Relaxed crystal structures

CsCrO2 (I-4), relaxed in r2SCAN:
{"group": "I-4", "cell": {"a": 6.146, "c": 7.67}, "sites": [["Cr", "2a", 0, 0, 0], ["Cr", "2c", 0, 0.5, 0.25], ["Cs", "2b", 0, 0, 0.5], ["Cs", "2d", 0, 0.5, 0.75], ["O", "8g", 0.0789, 0.2398, 0.1276]]}

NaCrO2 (I-4), relaxed in r2SCAN:
{"group": "I-4", "cell": {"a": 5.598, "c": 6.356}, "sites": [["Cr", "2a", 0, 0, 0], ["Cr", "2c", 0, 0.5, 0.25], ["Na", "2b", 0, 0, 0.5], ["Na", "2d", 0, 0.5, 0.75], ["O", "8g", 0.1626, 0.2033, 0.1638]]}

CsCrS2 (R-3m), relaxed in r2SCAN:
{"group": "R-3m", "cell": {"a": 3.718, "c": 23.165}, "sites": [["Cr", "3a", 0, 0, 0], ["Cs", "3b", 0, 0, 0.5], ["S", "6c", 0, 0, 0.28]]}

RbCrS2 (R-3m), relaxed in r2SCAN:
{"group": "R-3m", "cell": {"a": 3.676, "c": 22.177}, "sites": [["Cr", "3a", 0, 0, 0], ["Rb", "3b", 0, 0, 0.5], ["S", "6c", 0, 0, 0.2769]]}
